Relaxed point defects in BaGeTeO6 (P312)

Each is one defect in a periodic cell, named by the atoms that it adds and removes. Nearby atoms may have rearranged, and its site needn't be the most stable one. Unless it was free, the lattice is the bulk crystal's, which may come from another functional.

One interstitial Te atom (Ba8Ge8O48Te9, charge +5, atomic moments summing to 0.9 μB), loosely relaxed in r2SCAN:
73
Lattice="-5.1098 -8.8503 0 -10.2195 0 0 0 0 -11.6956" pbc="T T T"
O -9.347 -7.109 -10.173
O -11.696 -6.049 -10.178
O -9.61 -4.547 -10.178
O -4.16 -7.06 -9.958
O -9.153 -1.715 -9.956
O -2.014 -0.07 -9.953
O -12.202 -8.825 -9.935
O -6.698 -6.145 -9.931
O -11.767 -2.727 -9.928
O -4.681 -4.412 -9.832
O -6.592 -2.583 -9.835
O -4.054 -1.839 -9.827
Te -12.867 -7.404 -8.875
Te -7.594 -7.438 -8.874
Te -10.2 -2.86 -8.873
Ge -10.218 -5.902 -8.822
Ge -5.147 -5.877 -8.782
Ge -7.631 -1.452 -8.782
Ge -2.55 -1.515 -8.776
Te -5.11 -2.947 -8.644
O -11.243 -7.098 -7.894
O -8.675 -6.191 -7.89
O -10.74 -4.419 -7.891
O -6.077 -7.166 -7.757
O -3.518 -6.087 -7.796
O -8.621 -2.764 -7.8
O -11.189 -1.684 -7.75
O -8.282 -0.002 -7.757
O -3.181 -0.001 -7.791
O -5.705 -4.457 -7.62
O -3.505 -2.709 -7.618
O -6.122 -1.676 -7.62
Ba -10.216 -8.796 -5.853
Ba -5.113 -8.846 -5.853
Ba -12.729 -4.451 -5.852
Ba -7.71 -4.452 -5.852
O -4.517 -4.464 -4.086
O -6.718 -2.708 -4.084
O -4.103 -1.683 -4.088
O -1.95 0 -3.958
O -12.132 -8.847 -3.903
O -14.356 -7.169 -3.949
O -6.703 -6.089 -3.91
O -1.592 -2.752 -3.915
O -9.245 -1.669 -3.949
O -9.198 -7.086 -3.815
O -11.768 -6.177 -3.805
O -9.696 -4.41 -3.806
Te -5.112 -2.954 -3.062
Ge -10.219 -5.894 -2.879
Ge -5.075 -5.885 -2.925
Ge -7.662 -1.511 -2.922
Ge -2.594 -1.452 -2.931
Te -12.842 -7.435 -2.827
Te -7.578 -7.405 -2.834
Te -10.238 -2.845 -2.833
O -5.542 -4.421 -1.875
O -3.622 -2.597 -1.881
O -6.163 -1.849 -1.87
O -8.251 -8.828 -1.779
O -6.06 -7.076 -1.754
O -13.747 -6.151 -1.769
O -8.675 -2.717 -1.771
O -1.074 -1.708 -1.752
O -8.193 -0.067 -1.746
O -11.087 -7.106 -1.528
O -8.739 -6.051 -1.528
O -10.824 -4.546 -1.514
Ba -15.325 -8.848 -0.004
Te -10.219 -5.9 -0.005
Ba -7.21 -4.158 -0.005
Ba -3.012 -4.16 -0.004
Ba -5.111 -0.527 -0.003

One interstitial Te atom (Ba8Ge8O48Te9, charge +3, atomic moments summing to 0.7 μB), loosely relaxed in r2SCAN:
73
Lattice="-5.1098 -8.8503 0 -10.2195 0 0 0 0 -11.6956" pbc="T T T"
Ba -7.428 -4.214 -11.676
Ba -5.077 -0.635 -11.677
Ba -10.244 -0.06 -11.693
O -11.672 -6.133 -10.09
O -4.114 -7.125 -9.952
O -12.138 -8.846 -9.914
O -6.699 -6.174 -9.876
O -4.61 -4.45 -9.871
O -6.553 -2.615 -9.854
O -9.123 -1.762 -9.896
O -1.961 -0.087 -9.874
O -9.264 -7.18 -9.848
O -9.491 -4.529 -9.804
O -11.692 -2.796 -9.845
O -3.969 -1.862 -9.817
Te -12.788 -7.393 -8.868
Te -7.587 -7.467 -8.775
Ge -5.109 -5.919 -8.816
Te -10.114 -2.964 -8.776
Ge -7.593 -1.462 -8.769
Te -5.056 -2.985 -8.676
Ge -2.463 -1.558 -8.731
Ge -10.107 -5.893 -8.634
O -11.218 -7.09 -7.796
O -13.706 -6.086 -7.819
O -13.33 -8.845 -7.744
O -6.006 -7.189 -7.734
O -5.672 -4.481 -7.66
O -8.544 -2.717 -7.701
O -11.124 -1.738 -7.694
O -6.042 -1.692 -7.653
O -3.07 -0.079 -7.683
O -8.604 -6.274 -7.636
O -10.686 -4.441 -7.645
O -3.465 -2.767 -7.625
Ba -10.223 -8.788 -5.853
Ba -12.757 -4.469 -5.839
Ba -7.663 -4.443 -5.848
Ba -0.025 -0.024 -5.849
O -9.756 -4.372 -4.073
O -6.759 -2.724 -4.052
O -7.142 -8.794 -3.981
O -4.207 -7.164 -3.957
O -11.822 -6.233 -3.962
O -4.549 -4.452 -4.032
O -1.663 -2.644 -4.035
O -9.297 -1.663 -3.986
O -4.192 -1.663 -4.049
O -9.256 -7.057 -3.944
O -6.731 -6.055 -3.905
O -7.1 -0.028 -3.942
Ge -10.277 -5.813 -3.041
Te -5.166 -2.953 -3.013
Ge -2.638 -1.412 -2.955
Te -12.872 -7.431 -2.883
Te -7.685 -7.34 -2.856
Ge -5.131 -5.892 -2.885
Te -10.328 -2.898 -2.936
Ge -7.746 -1.521 -2.927
O -10.963 -4.446 -1.914
O -3.653 -2.584 -1.859
O -8.335 -8.797 -1.811
O -6.138 -7.094 -1.759
O -3.554 -6.148 -1.796
O -5.613 -4.42 -1.822
O -8.759 -2.748 -1.841
O -6.241 -1.835 -1.849
O -1.113 -1.696 -1.828
O -8.26 -0.048 -1.78
O -11.192 -7.084 -1.696
O -8.784 -6.045 -1.721
Te -10.29 -6.295 -0.004
Ba -2.826 -4.176 -0.029

One interstitial Ge atom (Ba8Ge9O48Te8, charge +4), loosely relaxed in r2SCAN:
73
Lattice="-5.1098 -8.8503 0 -10.2195 0 0 0 0 -11.6956" pbc="T T T"
O -9.239 -7.142 -9.88
O -11.785 -6.131 -9.881
O -9.635 -4.433 -9.881
O -4.534 -4.446 -9.876
O -6.693 -2.705 -9.877
O -4.106 -1.705 -9.875
O -14.499 -7.417 -9.77
O -6.681 -6.098 -9.754
O -1.603 -2.742 -9.75
O -9.39 -1.441 -9.772
O -1.66 -0.002 -9.771
O -7.045 -0.02 -9.749
Te -12.716 -7.341 -8.772
Te -7.724 -7.344 -8.773
Ge -10.221 -5.902 -8.772
Ge -5.112 -5.821 -8.771
Te -10.219 -3.021 -8.773
Te -5.111 -2.953 -8.772
Ge -7.595 -1.518 -8.772
Ge -2.625 -1.517 -8.771
Ge -0.001 -0.002 -8.772
O -5.942 -7.413 -7.772
O -3.54 -6.093 -7.794
O -8.618 -2.74 -7.792
O -11.048 -1.44 -7.774
O -8.562 0 -7.774
O -3.174 -0.02 -7.792
O -11.202 -7.141 -7.662
O -8.655 -6.131 -7.666
O -10.801 -4.432 -7.663
O -5.691 -4.446 -7.669
O -3.528 -2.706 -7.669
O -6.115 -1.706 -7.668
Ba -2.59 -4.452 -5.721
Ba -7.67 -4.381 -5.722
Ba -5.071 -0.022 -5.721
Ba -0.001 -0.003 -5.455
O -9.25 -7.122 -4.012
O -4.1 -7.072 -4.009
O -6.654 -6.172 -4.043
O -11.767 -6.13 -4.01
O -9.651 -4.449 -4.011
O -4.558 -4.433 -4.017
O -6.672 -2.688 -4.016
O -1.549 -2.67 -4.043
O -9.189 -1.763 -4.003
O -4.106 -1.726 -4.013
O -7.137 -0.006 -4.043
O -2.047 -0.015 -4.01
Te -12.752 -7.363 -2.924
Te -7.69 -7.364 -2.926
Ge -10.222 -5.902 -2.924
Ge -5.112 -5.882 -2.926
Te -10.223 -2.979 -2.921
Te -5.11 -2.951 -2.925
Ge -7.65 -1.487 -2.923
Ge -2.573 -1.485 -2.924
O -11.191 -7.127 -1.838
O -6.12 -7.076 -1.845
O -3.573 -6.178 -1.804
O -8.678 -6.134 -1.838
O -10.793 -4.451 -1.835
O -5.664 -4.434 -1.834
O -8.672 -2.678 -1.805
O -3.549 -2.692 -1.835
O -1.037 -1.767 -1.837
O -6.119 -1.732 -1.832
O -8.175 -0.016 -1.839
O -3.086 -0.005 -1.804
Ba -5.115 -8.849 -0.393
Ba -7.627 -4.453 -0.127
Ba -2.554 -4.381 -0.126
Ba -5.15 -0.022 -0.126

One interstitial Ge atom (Ba8Ge9O48Te8, charge +2), loosely relaxed in r2SCAN:
73
Lattice="-5.1098 -8.8503 0 -10.2195 0 0 0 0 -11.6956" pbc="T T T"
Ge -10.223 -5.911 -11.162
O -12.164 -8.788 -9.878
O -4.138 -7.088 -9.918
O -6.765 -6.153 -9.872
O -4.657 -4.451 -9.886
O -11.748 -2.798 -9.875
O -6.635 -2.615 -9.888
O -4.056 -1.815 -9.881
O -9.182 -1.74 -9.919
O -2.022 -0.055 -9.916
O -9.382 -7.149 -9.823
O -11.715 -6.02 -9.824
O -9.574 -4.565 -9.829
Te -7.651 -7.452 -8.786
Te -12.84 -7.37 -8.788
Ge -5.169 -5.9 -8.793
Te -10.178 -2.919 -8.79
Ge -2.541 -1.542 -8.793
Ge -7.633 -1.446 -8.797
Te -5.116 -2.961 -8.733
Ge -10.222 -5.914 -8.493
O -6.075 -7.193 -7.738
O -3.585 -6.097 -7.737
O -5.745 -4.448 -7.686
O -3.513 -2.769 -7.688
O -8.592 -2.72 -7.742
O -11.191 -1.688 -7.737
O -6.087 -1.673 -7.687
O -3.157 -0.073 -7.733
O -8.295 -0.014 -7.741
O -11.306 -7.102 -7.62
O -8.654 -6.26 -7.617
O -10.706 -4.383 -7.619
Ba -10.201 -8.831 -5.801
Ba -12.755 -4.474 -5.802
Ba -7.711 -4.437 -5.802
Ba -10.225 -0.017 -5.806
O -7.096 -8.83 -4.009
O -14.316 -7.174 -4.007
O -9.205 -7.091 -4.013
O -11.759 -6.209 -4.01
O -6.625 -6.114 -4.007
O -4.493 -4.453 -4.042
O -9.717 -4.444 -4.012
O -6.705 -2.76 -4.043
O -1.628 -2.692 -4.01
O -9.26 -1.743 -4.006
O -4.139 -1.687 -4.039
O -7.084 -0.085 -4.008
Te -5.111 -2.969 -2.998
Te -12.74 -7.446 -2.911
Te -7.646 -7.331 -2.911
Ge -10.227 -5.915 -2.927
Ge -5.052 -5.937 -2.942
Te -10.285 -2.971 -2.912
Ge -7.713 -1.538 -2.942
Ge -2.573 -1.425 -2.941
O -8.241 -8.811 -1.831
O -11.139 -7.219 -1.836
O -6.069 -7.115 -1.829
O -13.726 -6.193 -1.831
O -8.641 -6.06 -1.834
O -10.892 -4.469 -1.836
O -5.544 -4.461 -1.843
O -8.705 -2.753 -1.835
O -3.599 -2.598 -1.846
O -6.188 -1.848 -1.842
O -1.043 -1.713 -1.829
O -8.224 -0.071 -1.825
Ba -7.393 -4.265 -0.09
Ba -2.858 -4.292 -0.091
Ba -5.098 -0.345 -0.092
Ba -10.221 -0.012 -0.06

One interstitial Ge atom (Ba8Ge9O48Te8, charge +3, atomic moments summing to 0.8 μB), loosely relaxed in r2SCAN:
73
Lattice="-5.1098 -8.8503 0 -10.2195 0 0 0 0 -11.6956" pbc="T T T"
O -9.248 -7.136 -9.887
O -11.76 -6.12 -9.89
O -4.536 -4.452 -9.879
O -9.63 -4.444 -9.887
O -6.702 -2.708 -9.876
O -4.103 -1.701 -9.877
O -4.288 -7.402 -9.777
O -6.674 -6.092 -9.769
O -1.614 -2.741 -9.765
O -9.378 -1.449 -9.783
O -7.043 -0.035 -9.769
O -1.677 -0.012 -9.778
Te -12.703 -7.335 -8.772
Te -7.729 -7.34 -8.771
Ge -10.214 -5.899 -8.772
Ge -5.112 -5.831 -8.771
Te -10.22 -3.026 -8.773
Te -5.115 -2.954 -8.772
Ge -7.605 -1.512 -8.773
Ge -2.62 -1.513 -8.771
Ge -0.001 -0.002 -8.772
O -5.945 -7.398 -7.761
O -3.552 -6.082 -7.775
O -8.61 -2.734 -7.776
O -0.847 -1.446 -7.766
O -8.554 -0.013 -7.767
O -3.18 -0.028 -7.778
O -11.179 -7.126 -7.653
O -8.66 -6.121 -7.657
O -5.698 -4.451 -7.669
O -10.8 -4.445 -7.656
O -3.525 -2.704 -7.666
O -6.121 -1.703 -7.666
Ba -2.591 -4.458 -5.758
Ba -7.674 -4.376 -5.757
Ba -5.069 -0.019 -5.758
Ba -10.218 -0.003 -5.481
O -9.25 -7.128 -4.009
O -4.104 -7.077 -4.009
O -6.656 -6.166 -4.043
O -11.77 -6.128 -4.005
O -9.646 -4.448 -4.007
O -4.552 -4.433 -4.014
O -6.675 -2.693 -4.013
O -1.552 -2.677 -4.042
O -9.191 -1.758 -4.003
O -4.108 -1.721 -4.01
O -7.13 -0.007 -4.042
O -2.04 -0.016 -4.009
Te -12.757 -7.366 -2.924
Te -7.685 -7.365 -2.926
Ge -10.222 -5.903 -2.924
Ge -5.112 -5.884 -2.926
Te -10.222 -2.976 -2.922
Te -5.111 -2.951 -2.925
Ge -7.652 -1.486 -2.922
Ge -2.57 -1.485 -2.924
O -11.19 -7.133 -1.843
O -6.117 -7.081 -1.845
O -3.57 -6.172 -1.806
O -8.673 -6.131 -1.841
O -10.798 -4.45 -1.839
O -5.669 -4.435 -1.837
O -8.668 -2.684 -1.807
O -3.545 -2.697 -1.838
O -1.034 -1.762 -1.838
O -6.116 -1.727 -1.834
O -8.182 -0.017 -1.839
O -3.093 -0.006 -1.806
Ba -5.113 -8.848 -0.367
Ba -7.625 -4.458 -0.092
Ba -2.551 -4.381 -0.09
Ba -5.156 -0.019 -0.09

One interstitial Ge atom (Ba8Ge9O48Te8, charge +1, atomic moments summing to 0.9 μB), loosely relaxed in r2SCAN:
73
Lattice="-5.1098 -8.8503 0 -10.2195 0 0 0 0 -11.6956" pbc="T T T"
Ge -10.415 -5.86 -11.097
O -12.205 -8.759 -9.898
O -9.682 -7.09 -9.944
O -4.155 -7.073 -9.916
O -6.669 -6.135 -9.913
O -4.615 -4.407 -9.884
O -6.587 -2.567 -9.929
O -9.165 -1.786 -9.922
O -3.995 -1.781 -9.85
O -9.541 -4.596 -9.778
O -11.713 -2.893 -9.813
O -1.822 -0.211 -9.841
O -11.857 -5.906 -9.716
Te -7.585 -7.528 -8.766
Te -12.88 -7.353 -8.777
Ge -5.178 -5.86 -8.808
Te -10.118 -2.99 -8.764
Ge -7.622 -1.431 -8.82
Te -5.089 -2.926 -8.744
Ge -2.457 -1.609 -8.734
Ge -10.23 -5.985 -8.445
O -8.509 -2.752 -7.758
O -8.341 -0.029 -7.763
O -6.053 -7.132 -7.7
O -3.63 -6.099 -7.709
O -5.769 -4.396 -7.716
O -3.5 -2.825 -7.677
O -11.11 -1.805 -7.663
O -6.054 -1.615 -7.724
O -11.372 -7.138 -7.587
O -10.649 -4.43 -7.563
O -2.967 -0.203 -7.596
O -8.751 -6.373 -7.489
Ba -10.132 -8.793 -5.844
Ba -12.738 -4.479 -5.822
Ba -7.719 -4.491 -5.842
Ba -0.042 -0.012 -5.831
O -9.72 -4.423 -4.05
O -1.634 -2.649 -4.056
O -4.156 -1.678 -4.053
O -7.119 -8.798 -4.025
O -14.326 -7.172 -4.013
O -9.207 -7.062 -4.021
O -11.767 -6.202 -4.035
O -6.625 -6.094 -3.998
O -4.483 -4.447 -4.033
O -6.72 -2.779 -4.048
O -9.262 -1.72 -4.037
O -7.076 -0.084 -4.032
Te -5.122 -2.962 -3.006
Te -10.295 -2.946 -2.955
Ge -7.715 -1.534 -2.966
Ge -2.585 -1.402 -2.967
Te -12.739 -7.446 -2.936
Te -7.658 -7.307 -2.909
Ge -10.24 -5.889 -2.941
Ge -5.052 -5.931 -2.936
O -11.141 -7.219 -1.874
O -10.942 -4.431 -1.917
O -8.717 -2.748 -1.865
O -3.602 -2.58 -1.868
O -6.191 -1.83 -1.86
O -1.046 -1.681 -1.869
O -8.227 -0.069 -1.852
O -8.263 -8.796 -1.85
O -6.076 -7.112 -1.828
O -13.722 -6.19 -1.842
O -8.658 -6.037 -1.842
O -5.552 -4.448 -1.838
Ba -7.446 -4.293 -0.061
Ba -2.848 -4.261 -0.098
Ba -5.104 -0.319 -0.064
Ba -10.183 -0.01 -0.05

O in place of one Ba atom (Ba7Ge8O49Te8, charge +2, atomic moments summing to 1.7 μB), loosely relaxed in r2SCAN:
72
Lattice="-5.1098 -8.8503 0 -10.2195 0 0 0 0 -11.6956" pbc="T T T"
Ba -12.801 -4.477 -11.637
Ba -7.661 -4.377 -11.629
Ba -5.228 -0.003 -11.617
O -4.131 -7.073 -9.881
O -11.764 -6.174 -9.87
O -9.645 -4.484 -9.864
O -4.552 -4.414 -9.862
O -6.659 -2.671 -9.876
O -9.206 -1.766 -9.89
O -1.943 -0.023 -9.867
O -9.233 -7.177 -9.84
O -6.699 -6.078 -9.813
O -11.82 -2.779 -9.823
O -4.087 -1.69 -9.849
O -7.089 -0.018 -9.814
Te -12.799 -7.382 -8.773
Te -7.644 -7.377 -8.774
Ge -10.22 -5.932 -8.765
Ge -5.125 -5.879 -8.772
Te -10.211 -2.979 -8.792
Te -5.105 -2.925 -8.766
Ge -7.691 -1.479 -8.777
Ge -2.518 -1.507 -8.771
O -11.233 -7.134 -7.675
O -6.087 -7.109 -7.666
O -8.678 -6.18 -7.663
O -3.557 -6.117 -7.687
O -10.768 -4.462 -7.684
O -5.669 -4.416 -7.678
O -8.631 -2.741 -7.69
O -3.543 -2.686 -7.664
O -11.201 -1.748 -7.672
O -6.136 -1.71 -7.68
O -8.287 -0.015 -7.687
O -3.085 -0.028 -7.696
Ba -7.614 -4.472 -5.915
Ba -12.719 -4.41 -5.924
Ba -5.113 0 -5.948
Ba -0.007 -0.002 -5.911
O -9.27 -7.046 -4.081
O -4.583 -4.423 -4.141
O -4.192 -1.783 -4.109
O -2.098 -0.048 -4.054
O -14.295 -7.165 -4.027
O -11.786 -6.067 -3.976
O -9.608 -4.422 -4.029
O -6.762 -2.746 -3.981
O -9.223 -1.627 -3.971
O -6.996 -0.004 -4
O -11.745 -2.645 -3.793
O -6.567 -6.308 -3.699
Ge -4.915 -5.831 -3.038
Te -5.168 -2.99 -2.952
Ge -2.745 -1.487 -3.013
Te -7.84 -7.474 -2.95
Te -12.717 -7.389 -2.911
Ge -10.245 -5.855 -2.916
Te -10.077 -2.964 -2.942
Ge -7.617 -1.421 -2.892
O -3.411 -0.081 -1.952
O -3.538 -6.127 -1.868
O -5.644 -4.522 -1.878
O -3.534 -2.77 -1.918
O -13.275 -8.842 -1.82
O -11.155 -7.067 -1.818
O -8.622 -6.169 -1.821
O -10.731 -4.349 -1.801
O -8.604 -2.675 -1.815
O -6.079 -1.753 -1.825
O -1.061 -1.329 -1.686
O -6.072 -7.873 -1.605
O -0.559 -0.191 -1.087

O in place of one Ba atom (Ba7Ge8O49Te8, charge +4, atomic moments summing to 1.7 μB), loosely relaxed in r2SCAN:
72
Lattice="-5.1098 -8.8503 0 -10.2195 0 0 0 0 -11.6956" pbc="T T T"
Ba -12.71 -4.337 -11.689
O -5.496 -8.428 -10.712
O -4.737 -7.516 -10.233
O -6.815 -8.645 -10.018
O -11.798 -6.217 -9.859
O -9.667 -4.48 -9.87
O -6.602 -2.696 -9.891
O -9.175 -1.766 -9.868
O -3.984 -1.708 -9.853
O -7.107 -0.046 -9.9
O -9.245 -7.154 -9.842
O -6.765 -5.914 -9.763
O -4.512 -4.442 -9.812
O -11.763 -2.71 -9.82
Te -7.685 -7.256 -8.762
Ge -10.228 -5.87 -8.762
Te -10.161 -2.963 -8.772
Te -5.064 -2.883 -8.775
Ge -7.659 -1.552 -8.804
Te -12.615 -7.501 -8.718
Ge -5.265 -5.729 -8.688
Ge -2.484 -1.612 -8.686
O -3.643 -6.278 -8.004
O -3.02 -0.028 -7.883
O -6.12 -7.056 -7.667
O -10.812 -4.433 -7.691
O -8.577 -2.776 -7.684
O -11.146 -1.708 -7.659
O -6.074 -1.627 -7.74
O -8.232 -0.059 -7.691
O -11.183 -7.108 -7.597
O -8.72 -6.161 -7.622
O -5.622 -4.323 -7.582
O -3.528 -2.684 -7.609
Ba -12.817 -4.539 -5.897
Ba -4.976 -0.05 -5.875
Ba -15.318 -8.836 -5.813
Ba -7.667 -4.435 -5.834
O -9.217 -7.122 -4.056
O -14.227 -7.007 -4.101
O -11.683 -6.098 -4.05
O -2.066 -0.083 -4.057
O -6.58 -6.256 -3.978
O -9.604 -4.449 -4.03
O -4.543 -4.397 -4.048
O -6.718 -2.73 -4.025
O -9.24 -1.742 -4.025
O -4.182 -1.719 -4.009
O -1.618 -2.765 -3.861
O -7.109 -0.009 -3.937
Te -7.709 -7.458 -2.951
Te -12.712 -7.25 -2.958
Ge -4.994 -5.84 -2.961
Ge -10.153 -5.906 -2.927
Te -10.153 -3.012 -2.926
Te -5.161 -2.967 -2.914
Ge -7.678 -1.556 -2.946
Ge -2.689 -1.477 -2.934
O -5.983 -7.231 -2.057
O -13.36 -8.829 -2.005
O -11.152 -7.143 -1.87
O -8.583 -6.161 -1.867
O -13.71 -6.063 -1.858
O -5.713 -4.488 -1.874
O -1.061 -1.784 -1.913
O -10.711 -4.471 -1.821
O -8.645 -2.693 -1.829
O -3.601 -2.701 -1.825
O -6.163 -1.736 -1.836
O -3.156 -0.035 -1.834
Ba -7.709 -4.341 -0.016
Ba -5.117 -0.047 -0.015

O in place of one Ba atom (Ba7Ge8O49Te8, charge -2), loosely relaxed in r2SCAN:
72
Lattice="-5.1098 -8.8503 0 -10.2195 0 0 0 0 -11.6956" pbc="T T T"
Ba -7.68 -4.423 -11.687
Ba -5.073 -0.021 -11.692
O -9.241 -7.11 -9.857
O -11.771 -6.09 -9.859
O -12.117 -8.848 -9.807
O -4.13 -7.121 -9.85
O -6.691 -6.062 -9.802
O -9.632 -4.414 -9.834
O -4.505 -4.415 -9.847
O -6.668 -2.704 -9.842
O -9.205 -1.688 -9.81
O -4.103 -1.693 -9.824
O -1.976 -0.009 -9.821
O -1.613 -2.773 -9.714
Te -12.784 -7.355 -8.797
Te -7.65 -7.379 -8.775
Ge -10.215 -5.876 -8.764
Ge -5.091 -5.908 -8.785
Ge -7.667 -1.455 -8.766
Te -10.193 -2.91 -8.738
Te -5.096 -2.943 -8.75
Ge -2.532 -1.444 -8.736
O -13.323 -8.835 -7.664
O -11.209 -7.093 -7.686
O -6.082 -7.115 -7.668
O -8.666 -6.145 -7.673
O -3.543 -6.119 -7.658
O -5.661 -4.435 -7.671
O -6.107 -1.711 -7.664
O -8.242 -8.839 -7.632
O -10.745 -4.419 -7.64
O -8.618 -2.692 -7.626
O -3.54 -2.677 -7.639
O -0.982 -1.684 -7.622
Ba -15.295 -8.803 -5.86
Ba -10.257 -8.808 -5.876
Ba -7.651 -4.457 -5.875
Ba -12.754 -4.431 -5.855
O -9.183 -7.141 -4.051
O -6.646 -6.15 -4.065
O -9.663 -4.459 -4.068
O -4.565 -4.427 -4.055
O -6.727 -2.684 -4.066
O -4.145 -1.712 -4.08
O -7.116 -0.002 -4.068
O -4.114 -7.104 -4.038
O -11.749 -6.163 -4.035
O -1.613 -2.725 -3.96
O -9.259 -1.704 -4.034
O -1.928 -0.046 -4.013
Ge -10.192 -5.959 -2.955
Te -5.169 -2.948 -2.983
Ge -2.634 -1.472 -2.97
Te -12.781 -7.381 -2.923
Te -7.606 -7.387 -2.931
Ge -5.101 -5.904 -2.93
Te -10.189 -3.007 -2.937
Ge -7.701 -1.437 -2.946
O -11.167 -7.186 -1.874
O -6.059 -7.12 -1.863
O -8.635 -6.148 -1.867
O -3.496 -6.037 -1.907
O -10.738 -4.523 -1.851
O -5.741 -4.424 -1.889
O -8.584 -2.773 -1.914
O -3.618 -2.706 -1.887
O -6.124 -1.679 -1.896
O -8.264 -0.001 -1.876
O -3.215 -0.016 -1.933
O -1.178 -1.933 -1.708
O -0.776 -1.214 -0.576
Ba -2.476 -4.266 -0.015

O in place of one Ba atom (Ba7Ge8O49Te8, charge -4), loosely relaxed in r2SCAN:
72
Lattice="-5.1098 -8.8503 0 -10.2195 0 0 0 0 -11.6956" pbc="T T T"
O -12.101 -8.812 -9.811
O -9.153 -7.136 -9.843
O -4.09 -7.061 -9.811
O -11.707 -6.051 -9.828
O -6.633 -6.059 -9.762
O -9.532 -4.423 -9.79
O -4.494 -4.374 -9.788
O -6.656 -2.683 -9.817
O -9.2 -1.687 -9.797
O -1.849 -0.025 -9.752
O -11.783 -2.808 -9.7
O -4.106 -1.644 -9.734
Te -12.738 -7.312 -8.778
Ge -10.142 -5.908 -8.758
Ge -7.645 -1.406 -8.767
Te -7.563 -7.396 -8.742
Ge -5.047 -5.863 -8.711
Te -10.152 -2.935 -8.716
Te -5.097 -2.912 -8.691
Ge -2.499 -1.471 -8.729
O -13.334 -8.793 -7.675
O -11.142 -7.127 -7.684
O -8.606 -6.182 -7.651
O -6.007 -7.112 -7.622
O -13.678 -6.04 -7.638
O -10.644 -4.449 -7.595
O -5.694 -4.402 -7.623
O -3.52 -2.68 -7.601
O -8.586 -2.65 -7.616
O -11.187 -1.751 -7.585
O -6.096 -1.645 -7.645
O -3.056 -0.004 -7.612
Ba -10.119 -8.805 -5.824
Ba -7.848 -4.456 -5.779
Ba -10.19 -0.101 -5.779
Ba -12.634 -4.251 -5.733
O -4.088 -1.895 -4.307
O -7.22 -8.823 -4.212
O -9.267 -6.86 -4.166
O -6.662 -6.187 -4.151
O -4.599 -4.647 -4.233
O -6.622 -2.72 -4.236
O -1.467 -2.455 -4.057
O -8.996 -1.673 -4.073
O -12.028 -8.789 -4.03
O -14.302 -7.273 -4.007
O -11.825 -6.03 -3.915
O -9.729 -4.279 -3.898
Te -5.099 -3.121 -3.184
Te -7.74 -7.376 -3.077
Ge -5.127 -6.053 -2.996
Ge -7.496 -1.472 -2.995
Ge -2.678 -1.502 -3.045
Te -12.729 -7.397 -2.873
Ge -10.232 -5.775 -2.852
Te -10.085 -2.75 -2.712
O -8.692 -8.827 -2.291
O -3.491 -3.072 -2.26
O -5.859 -1.755 -2.06
O -6.16 -7.279 -1.992
O -5.753 -4.537 -2.025
O -8.618 -6.158 -1.881
O -3.582 -6.148 -1.872
O -8.216 -2.831 -1.941
O -11.146 -7.116 -1.823
O -8.078 -0.078 -1.841
O -10.629 -4.474 -1.605
O -1.761 -1.582 -1.361
O -2.803 -1.524 -0.287
Ba -2.549 -4.15 -0.079
Ba -4.946 -0.081 -0.074
Ba -7.642 -4.485 -0.046

O in place of one Ba atom (Ba7Ge8O49Te8, charge +1, atomic moments summing to 0.9 μB), loosely relaxed in r2SCAN:
72
Lattice="-5.1098 -8.8503 0 -10.2195 0 0 0 0 -11.6956" pbc="T T T"
Ba -12.789 -4.469 -11.602
Ba -7.664 -4.36 -11.589
Ba -5.228 -0.001 -11.586
O -9.244 -7.149 -9.86
O -4.139 -7.109 -9.855
O -11.77 -6.167 -9.871
O -9.652 -4.469 -9.875
O -4.538 -4.418 -9.86
O -6.655 -2.686 -9.858
O -9.198 -1.745 -9.86
O -4.106 -1.694 -9.855
O -1.963 -0.014 -9.856
O -6.693 -6.067 -9.813
O -11.812 -2.768 -9.826
O -7.062 -0.021 -9.79
Te -12.813 -7.379 -8.776
Te -7.646 -7.388 -8.795
Ge -10.222 -5.922 -8.776
Ge -5.104 -5.902 -8.784
Te -10.198 -2.957 -8.795
Te -5.094 -2.935 -8.762
Ge -7.691 -1.486 -8.766
Ge -2.52 -1.468 -8.796
O -11.24 -7.107 -7.676
O -6.101 -7.089 -7.662
O -8.69 -6.187 -7.675
O -3.56 -6.13 -7.655
O -10.758 -4.446 -7.687
O -5.638 -4.426 -7.67
O -8.633 -2.742 -7.657
O -3.532 -2.681 -7.673
O -11.203 -1.747 -7.671
O -6.13 -1.735 -7.664
O -8.241 -0.018 -7.658
O -3.078 -0.021 -7.667
Ba -10.248 -8.841 -5.996
Ba -5.114 -8.843 -5.964
Ba -7.608 -4.496 -5.969
Ba -12.716 -4.404 -5.974
O -4.588 -4.401 -4.157
O -14.278 -7.139 -4.051
O -9.262 -7.059 -4.078
O -4.19 -1.762 -4.106
O -12.098 -8.847 -4.006
O -11.775 -6.061 -3.974
O -9.582 -4.429 -4.02
O -6.775 -2.735 -3.985
O -9.237 -1.616 -3.972
O -2.073 -0.06 -4.045
O -11.747 -2.673 -3.809
O -6.555 -6.324 -3.702
Ge -4.905 -5.813 -3.055
Te -7.827 -7.487 -2.951
Te -5.18 -2.973 -2.961
Ge -2.727 -1.5 -3.01
Te -12.718 -7.387 -2.918
Ge -10.235 -5.86 -2.914
Te -10.076 -2.963 -2.948
Ge -7.627 -1.405 -2.901
O -3.54 -6.117 -1.877
O -5.655 -4.514 -1.898
O -3.542 -2.779 -1.928
O -3.4 -0.082 -1.947
O -13.305 -8.831 -1.834
O -11.154 -7.077 -1.823
O -8.609 -6.178 -1.825
O -10.724 -4.356 -1.809
O -8.606 -2.668 -1.824
O -6.081 -1.732 -1.834
O -1.094 -1.391 -1.692
O -6.052 -7.934 -1.582
O -0.715 -0.244 -0.966
